Relaxed structures: R-3m RbLaO2(10-14) on P4/nmm LaOF(101)

2 cells of RbLaO2(10-14) on 2 of LaOF(101), with [1-210] along [10-1]; the film is strained by +4.3% and −4.9% in the plane and +0.0% along its normal. The learned potential PET-MAD placed the film on the substrate, for up to three pairs of terminations. DFT then relaxed up to 6 Å on each side of the interface, with the rest of the substrate held and the rest of the film rigid, and the same atoms of each slab alone.

The interface (24 F, 38 La, 52 O and 14 Rb atoms), relaxed in r2SCAN+rVV10:
128
Lattice="0 7.0767 0 -8.1174 0 0 0 0 50.4" pbc="T T F"
O -6.087 1.323 6.686
O -2.029 1.323 6.686
F -8.113 4.91 6.702
F -4.054 4.91 6.702
La -8.114 0.354 7.368
La -4.055 0.354 7.368
La -6.089 3.521 7.576
La -2.03 3.521 7.576
O -8.116 2.499 8.326
O -4.058 2.499 8.326
F -6.087 6.055 8.358
F -2.028 6.055 8.358
F -8.115 0.146 9.93
F -4.056 0.146 9.93
O -6.088 3.666 9.945
O -2.029 3.666 9.945
La -4.059 2.652 10.68
La 0 2.652 10.68
La -6.092 5.861 10.898
La -2.033 5.861 10.898
F -6.088 1.304 11.626
F -2.029 1.304 11.626
O -4.059 4.842 11.626
O 0 4.842 11.626
F -4.059 2.468 13.289
F 0 2.468 13.289
O -6.088 6.006 13.289
O -2.029 6.006 13.289
La -4.059 4.979 14.008
La 0 4.979 14.008
La -6.088 1.121 14.232
La -2.029 1.121 14.232
O -4.059 0.093 14.951
O 0 0.093 14.951
F -6.088 3.632 14.951
F -2.029 3.632 14.951
O -6.088 1.257 16.614
O -2.029 1.257 16.614
F -4.059 4.796 16.614
F 0 4.796 16.614
La -4.059 0.23 17.333
La 0 0.23 17.333
La -6.088 3.449 17.556
La -2.029 3.449 17.556
O -4.059 2.421 18.276
O 0 2.421 18.276
F -6.088 5.96 18.276
F -2.029 5.96 18.276
F -4.059 0.047 19.938
F 0 0.047 19.938
O -6.088 3.585 19.938
O -2.029 3.585 19.938
La -4.039 2.545 20.668
La -0.018 2.548 20.673
La -6.088 5.774 20.85
La -2.033 5.815 20.888
F -6.087 1.208 21.639
F -2.022 1.221 21.589
O -4.048 4.749 21.596
O -0.013 4.763 21.599
O -6.083 5.902 23.204
F -4.047 2.32 23.276
F -8.105 2.38 23.281
O -2.031 5.951 23.266
La -4.052 4.868 23.917
La -0.023 4.911 23.91
La -6.067 0.981 24.183
La -2.008 1.032 24.47
F -2.054 3.527 24.786
O -8.024 0.005 24.9
F -6.067 3.457 24.916
O -4.128 6.983 24.974
O -2.234 1.348 26.824
Rb -7.806 3.105 27.222
La -3.799 3.188 27.447
La -3.871 6.709 27.442
O -2.319 4.947 27.477
Rb -7.967 6.604 27.531
O -5.52 1.417 27.66
O -5.438 4.908 27.703
O -3.994 3.124 29.797
O -4.072 6.728 29.917
La -5.723 1.396 30.089
Rb -1.622 1.389 30.082
La -5.702 4.927 30.105
Rb -1.654 4.919 30.154
O -7.38 3.167 30.316
O -7.349 6.692 30.349
O -5.921 1.385 32.567
O -5.921 4.923 32.567
La -7.579 3.163 32.792
Rb -3.522 3.167 32.794
La -7.579 6.702 32.792
Rb -3.522 6.705 32.794
O -1.123 1.405 33.018
O -1.123 4.943 33.018
O -7.777 3.154 35.255
O -7.777 6.692 35.255
Rb -5.378 1.397 35.482
La -1.317 1.394 35.48
Rb -5.378 4.936 35.482
La -1.317 4.933 35.48
O -2.979 3.174 35.706
O -2.979 6.712 35.706
O -1.516 1.385 37.943
O -1.516 4.923 37.943
Rb -7.234 3.167 38.17
La -3.174 3.163 38.169
Rb -7.234 6.705 38.17
La -3.174 6.702 38.169
O -4.835 1.405 38.394
O -4.835 4.943 38.394
O -3.367 3.167 40.634
O -3.367 6.705 40.634
Rb -1.004 1.398 40.811
Rb -1.004 4.937 40.811
La -5.003 1.397 40.888
La -5.003 4.936 40.888
O -6.684 3.17 41.08
O -6.684 6.709 41.08
O -5.277 1.397 43.266
O -5.277 4.935 43.266
La -6.986 3.169 43.438
La -6.986 6.707 43.438
O -0.395 1.395 43.534
O -0.395 4.934 43.534
Rb -2.835 3.167 43.715
Rb -2.835 6.705 43.715

The strained slab of R-3m RbLaO2(10-14) alone (14 La, 28 O and 14 Rb atoms), relaxed in r2SCAN+rVV10:
56
Lattice="0 7.0767 0 -8.1174 0 0 0 0 30.24" pbc="T T F"
Rb -7.866 3.166 6.935
Rb -7.866 6.705 6.935
O -2.192 1.399 7.053
O -2.192 4.937 7.053
La -3.729 3.167 7.161
La -3.729 6.706 7.161
O -5.423 1.398 7.318
O -5.423 4.936 7.318
O -4.011 3.167 9.498
O -4.011 6.706 9.498
La -5.703 1.398 9.72
La -5.703 4.936 9.72
Rb -1.599 1.398 9.787
Rb -1.599 4.936 9.787
O -7.336 3.167 9.949
O -7.336 6.705 9.949
O -5.884 1.39 12.204
O -5.884 4.928 12.204
La -7.542 3.168 12.43
Rb -3.486 3.171 12.432
La -7.542 6.707 12.43
Rb -3.486 6.71 12.432
O -1.087 1.409 12.656
O -1.087 4.948 12.656
O -7.74 3.159 14.893
O -7.74 6.697 14.893
Rb -5.342 1.402 15.12
La -1.281 1.399 15.118
Rb -5.342 4.941 15.12
La -1.281 4.937 15.118
O -2.943 3.179 15.344
O -2.943 6.717 15.344
O -1.479 1.39 17.581
O -1.479 4.928 17.581
Rb -7.198 3.171 17.808
La -3.137 3.168 17.806
Rb -7.198 6.71 17.808
La -3.137 6.707 17.806
O -4.799 1.409 18.032
O -4.799 4.948 18.032
O -3.331 3.172 20.272
O -3.331 6.71 20.272
Rb -0.968 1.403 20.449
Rb -0.968 4.942 20.449
La -4.966 1.402 20.526
La -4.966 4.941 20.526
O -6.647 3.175 20.718
O -6.647 6.714 20.718
O -5.241 1.402 22.904
O -5.241 4.94 22.904
La -6.95 3.174 23.076
La -6.95 6.712 23.076
O -0.359 1.4 23.172
O -0.359 4.939 23.172
Rb -2.799 3.172 23.353
Rb -2.799 6.71 23.353
